Relaxed structures: amorphous Nb37La36Hf27 oxide

A learned potential made each cell by melting and quenching, and DFT then relaxed it at 0 K.

A cell of the glass, with its volume free (Hf9La12Nb12O66), relaxed in r2SCAN+rVV10:
99
Lattice="11.1465 0 0 0 11.1465 0 0 0 11.1465" pbc="T T T"
La 4.549 5.694 0.013
O 2.177 1.012 0.252
O 6.388 4.547 0.418
O 8.497 6.107 0.629
Hf 10.553 6.238 0.669
Nb 7.943 8.07 0.781
O 1.589 9.638 0.791
O 4.545 10.848 0.765
O 9.836 0.085 0.91
O 6.204 7.473 0.912
O 7.394 1.839 1.139
O 3.579 7.618 1.263
Nb 9.276 1.758 1.374
Nb 1.935 2.592 1.405
O 3.301 4.213 1.368
O 1.29 6.237 1.518
Hf 5.361 1.465 1.575
O 9.772 8.06 1.571
O 7.506 9.767 1.652
Nb 1.933 8.125 1.852
O 0.398 1.851 2.223
O 3.422 1.795 2.363
La 7.481 4.601 2.362
La 5.08 9.118 2.355
O 10.334 5.687 2.769
O 9.218 3.144 2.898
O 5.603 3.052 2.973
O 5.971 0.218 3.113
O 2.76 9.241 3.221
O 8.824 0.838 3.313
Hf 3.979 4.394 3.264
O 1.781 3.831 3.396
O 5.557 5.714 3.369
Nb 1.006 5.56 3.497
O 2.916 6.188 3.545
O 0.683 7.742 3.483
O 7.6 8.162 3.549
Nb 8.025 10.307 3.494
Hf 9.654 7.533 3.695
O 9.763 9.65 3.756
La 0.861 11.014 3.868
O 8.365 5.934 4.422
Nb 9.399 2.312 4.682
O 5.148 8.335 4.729
Hf 6.567 6.776 4.801
La 5.596 1.731 5
O 1.985 1.223 5.24
O 4.008 3.844 5.247
O 10.506 3.681 5.29
O 0.969 5.836 5.328
La 2.747 7.791 5.285
O 7.322 10.526 5.25
O 10.268 0.91 5.541
O 9.953 7.71 5.637
O 7.856 2.393 5.696
O 1.253 9.645 5.841
O 4.738 0.062 6.146
La 1.624 3.372 6.091
O 6.352 5.03 6.105
Hf 5.849 9.57 6.354
O 6.963 7.698 6.553
La 9.472 5.389 6.699
Nb 4.827 4.576 7
O 3.77 6.073 6.959
Hf 11.039 8.619 6.993
La 2.569 0.129 7.21
O 4.019 8.894 7.164
O 4.207 2.615 7.362
La 8.814 0.741 7.697
O 1.704 7.778 7.813
O 0.628 4.544 7.945
O 6.906 9.805 8.026
O 10.017 9.907 8.011
O 1.303 2.093 8.11
O 10.415 7.027 8.054
O 9.494 3.223 8.243
O 7.996 5.966 8.498
Nb 3.59 7.724 8.646
Hf 7.24 7.806 8.553
O 6.864 1.808 8.821
O 5.366 4.216 8.847
Nb 5.097 2.144 9.097
Hf 0.792 6.215 9.056
O 5.428 7.171 9.052
O 4.055 0.481 9.185
Nb 0.015 2.866 9.281
O 1.653 10.422 9.287
O 10.418 1.112 9.416
O 2.818 6.168 9.538
La 7.938 4.168 9.905
O 3.613 8.863 10.053
O 10.636 5.065 10.195
O 8.32 8.558 10.184
La 10.755 9.944 10.388
O 0.291 7.556 10.598
Nb 3.001 10.733 10.613
O 4.856 2.378 10.902
O 1.199 3.233 10.886
O 9.633 2.934 11.144

A cell of the glass, with its volume free (Hf9La12Nb12O66), relaxed in r2SCAN+rVV10:
99
Lattice="11.1914 0 0 0 11.1914 0 0 0 11.1914" pbc="T T T"
Nb 5.298 2.706 0.036
Hf 9.843 10.204 0.014
O 4.832 0.552 0.108
O 7.164 6.536 0.326
O 5.646 8.675 0.251
Hf 6.537 10.461 0.271
O 1.202 4.214 0.393
Nb 8.239 2.493 0.817
O 7.1 3.956 0.785
Nb 8.948 7.318 0.771
O 2.033 7.44 0.989
O 4.686 6.2 1.052
La 0.417 2.196 1.231
O 9.747 5.743 1.202
Hf 4.015 8.219 1.185
O 6.469 1.638 1.287
O 2.21 0.749 1.354
O 10.236 8.647 1.413
O 4.463 3.46 1.508
O 10.441 0.106 1.551
La 2.651 5.188 1.751
La 1.17 9.874 2.167
O 6.926 10.462 2.232
O 9.074 2.509 2.485
La 6.342 5.413 2.519
O 3.821 9.852 2.564
O 7.981 7.425 2.783
La 4.956 0.975 3.039
O 4.183 7.349 3.141
La 8.599 10.684 3.621
O 6.633 3.094 3.651
O 0.772 3.233 3.716
O 0.513 0.301 3.935
O 8.455 5.044 3.897
O 2.601 5.168 4.124
O 10.861 6.386 4.097
O 1.84 8.778 4.098
Nb 9.06 6.996 4.249
Nb 3.882 8.834 4.238
O 3.833 2.694 4.286
Nb 8.256 3.235 4.384
O 9.918 8.812 4.425
O 6.634 0.5 4.606
O 9.418 1.563 4.847
Nb 0.138 1.824 4.83
O 5.725 8.832 4.767
Hf 0.81 5.048 5.02
O 5.367 5.2 5.088
Nb 3.859 4.129 5.371
O 4.115 10.728 5.373
Hf 0.375 8.631 5.629
O 10.435 3.882 5.663
O 8.221 7.012 5.879
O 3.448 7.956 6.068
O 7.896 3.423 6.235
O 0.976 6.781 6.263
Nb 6.226 10.83 6.255
O 7.814 9.95 6.422
O 1.433 10.15 6.352
O 0.859 1.731 6.543
La 5.805 7.277 6.457
O 2.157 4.619 6.562
O 4.289 3.169 6.99
Hf 3.301 9.996 7.141
O 10.499 8.911 7.288
O 6.515 1.119 7.408
Nb 9.709 3.41 7.44
O 5.26 9.523 7.402
Nb 2.484 6.642 7.529
O 4.155 5.886 7.633
O 9.424 1.633 7.917
La 6.269 3.8 8.001
La 0.227 11.053 8.188
La 2.277 2.821 8.333
O 0.107 3.82 8.324
O 2.41 8.497 8.298
La 8.512 8.521 8.444
O 2.866 0.161 8.521
O 8.708 4.495 8.52
O 6.56 6.884 8.756
Hf 7.834 0.77 9.009
O 1.52 6.293 9.146
O 9.415 10.578 9.199
O 6.781 10.396 9.391
O 6.835 2.374 9.854
O 1.115 1.362 10.061
O 3.734 2.413 10.137
O 5.336 4.635 10.095
O 9.681 7.219 10.165
O 3.873 7.339 10.2
Hf 1.848 8.121 10.241
La 10.641 5.048 10.255
Nb 5.591 6.515 10.361
O 0.441 9.577 10.364
Hf 2.887 0.447 10.661
O 9.745 2.918 10.979
O 8.311 0.605 11.125
O 2.943 9.632 11.141
O 8.174 9.121 11.174

A cell of the glass, with its volume free (Hf9La11Nb13O67), relaxed in r2SCAN+rVV10:
100
Lattice="11.287 0 0 0 11.287 0 0 0 11.287" pbc="T T T"
O 0.102 0.075 0.05
Nb 9.2 3.67 0.064
O 6.2 5.942 0.216
Nb 2.753 7.851 0.224
O 10.718 7.06 0.507
O 2.06 2.381 0.627
Nb 6.455 7.696 0.741
O 10.83 4.089 0.856
La 9.96 9.696 1.121
O 4.621 0.468 1.213
O 8.925 2.116 1.199
Hf 2.598 4.154 1.156
O 2.258 6.268 1.254
O 1.958 9.188 1.306
Hf 6.437 4.283 1.429
O 4.844 8.215 1.497
O 4.437 3.952 1.739
La 0.131 1.811 1.971
O 8.291 4.862 2.004
O 2.168 0.39 2.374
La 0.051 5.886 2.412
O 8.147 10.977 2.44
O 7.304 7.636 2.483
O 6.5 2.617 2.746
O 0.021 8.363 2.849
Nb 4.049 0.438 2.905
Nb 8.074 1.426 2.926
O 1.536 3.854 2.904
O 11.036 10.913 2.929
Hf 1.473 9.876 3.154
O 6.01 5.229 3.389
O 9.727 1.973 3.6
O 3.562 9.985 3.599
O 3.645 2.15 3.826
Hf 7.869 5.941 3.868
La 5.806 8.874 3.875
O 5.714 0.2 3.951
O 9.766 6.574 3.975
Hf 5.118 3.58 4.106
O 0.857 1.524 4.424
O 1.076 6.747 4.621
Nb 1.963 2.891 4.791
Nb 10.816 8.07 4.756
O 3.499 4.523 4.912
O 9.343 9.349 4.89
O 7.944 1.224 4.993
O 0.822 9.493 5.105
O 8.176 4.351 5.157
La 10.305 0.263 5.276
O 7.288 7.305 5.278
O 4.253 7.75 5.28
O 5.974 2.698 5.615
O 0.893 4.228 5.683
Hf 2.238 5.744 5.824
Nb 6.167 0.465 5.9
O 6.803 9.973 5.853
Nb 8.046 2.925 6.371
O 2.444 2.147 6.469
O 4.483 0.348 6.629
O 10.264 7.706 6.592
Hf 8.315 8.571 6.561
O 9.794 2.358 6.864
O 2.292 7.319 7.132
Nb 4.124 7.942 7.07
O 7.154 1.263 7.37
O 0.698 10.971 7.457
Hf 2.53 0.567 7.677
O 2.328 4.839 7.714
O 4.666 6.236 7.668
O 8.832 10.125 7.79
O 7.448 3.801 7.932
O 5.631 8.816 7.878
La 0.673 8.677 8.03
O 3.208 9.634 7.967
La 0.399 3.689 8.269
O 8.13 7.558 8.43
O 1.431 1.632 9.013
La 6.755 5.766 9.021
O 11.062 6.059 8.975
Nb 3.445 5.218 9.22
O 3.972 0.531 9.255
La 10.366 0.503 9.281
La 6.141 2.004 9.335
Nb 4.814 9.967 9.273
O 4.857 4.043 9.366
O 6.428 10.957 9.414
Hf 7.955 9.448 9.579
O 10.203 8.808 9.673
O 9.891 2.822 9.839
O 3.946 6.737 10.212
Nb 9.959 6.945 10.153
O 1.578 7.989 10.173
O 6.097 8.656 10.33
O 2.199 4.53 10.389
O 8.743 5.401 10.401
O 8.786 10.871 10.642
O 3.731 9.526 10.696
O 7.114 3.36 11.057
La 2.437 0.277 11.194
O 8.296 8.172 11.261

A cell of the glass, with its volume free (Hf9La12Nb12O66), relaxed in r2SCAN+rVV10:
99
Lattice="11.2335 0 0 0 11.2335 0 0 0 11.2335" pbc="T T T"
O 5.979 3.757 0.02
O 8.752 8.834 0.062
O 3.519 3.071 0.315
Nb 10.439 3.498 0.332
Nb 10.601 9.575 0.409
Nb 5.085 1.994 0.648
O 6.018 9.026 0.618
O 3.882 0.48 0.686
O 5.109 6.126 0.766
Hf 2.6 10.143 0.835
Hf 1.418 6.771 0.897
O 8.844 4.463 1.067
O 10.717 7.492 1.317
O 3.171 8.12 1.316
O 10.892 2.352 1.667
O 0.697 10.336 1.666
O 7.131 11.044 1.674
Hf 7.603 9.055 1.911
La 6.757 4.791 2.034
O 7.643 7.017 1.993
O 2.027 5.236 2.217
O 5.795 2.382 2.301
O 9.608 9.523 2.306
O 3.099 10.284 2.881
O 1.41 7.626 3.032
La 11.126 0.705 3.346
Hf 10.621 7.959 3.334
O 4.876 8.074 3.463
Nb 3.128 8.548 3.49
La 6.286 0.477 3.663
Nb 1.613 5.507 3.975
O 10.991 5.912 3.959
O 7.329 9.478 3.971
O 7.33 5.165 4.48
O 10.592 2.814 4.593
O 9.019 7.771 4.578
O 10.831 9.593 4.559
O 9.246 0.326 4.698
O 7.484 2.214 4.701
O 5.002 3.418 4.832
O 2.943 6.59 4.837
La 6.465 7.396 4.945
O 1.848 3.945 4.965
Nb 8.986 9.731 5.17
O 1.481 1.048 5.271
O 2.516 9.079 5.289
O 4.604 10.863 5.483
Nb 6.646 3.735 5.568
La 9.471 5.549 5.846
Nb 0.453 2.724 6.055
O 7.274 10.965 6.081
Hf 2.629 10.957 6.291
Hf 8.505 1.463 6.414
O 11.118 7.331 6.351
O 8.343 3.493 6.789
La 3.693 3.793 6.764
O 4.989 7.397 6.813
Hf 3 7.53 6.775
O 10.476 1.494 6.922
O 11.03 4.328 6.908
O 7.698 6.993 6.941
Nb 5.591 0.231 7.041
O 6.247 2.037 7.034
O 9.32 9.403 6.995
O 5.965 4.79 7.062
O 3.772 1.019 7.424
O 2.577 5.717 7.431
O 1.725 2.845 7.697
O 3.172 9.391 7.714
Nb 10.568 8.14 7.892
O 1.35 11.034 7.94
Nb 6.392 6.677 8.305
O 1.31 7.864 8.333
O 8.326 0.934 8.421
O 5.738 10.463 8.507
O 9.992 6.666 8.81
La 0.902 5.034 8.887
O 4.25 3.573 9.042
La 7.129 3.12 9.115
La 10.605 0.975 9.203
Nb 1.846 9.568 9.168
O 10.863 9.551 9.32
O 7.398 5.48 9.376
O 4.687 6.415 9.377
O 6.597 8.087 9.508
La 2.741 1.771 9.572
O 0.648 2.911 10.229
La 7.302 10.563 10.245
O 9.279 2.806 10.254
O 3.466 9.318 10.283
O 6.056 1.324 10.406
O 1.576 11.09 10.48
Hf 4.247 4.804 10.648
O 2.479 5.865 10.704
Hf 4.798 7.828 10.959
O 1.12 8.604 11.028
La 8.9 6.486 11.06
O 11.156 5.337 11.211
O 9.817 11.166 11.171
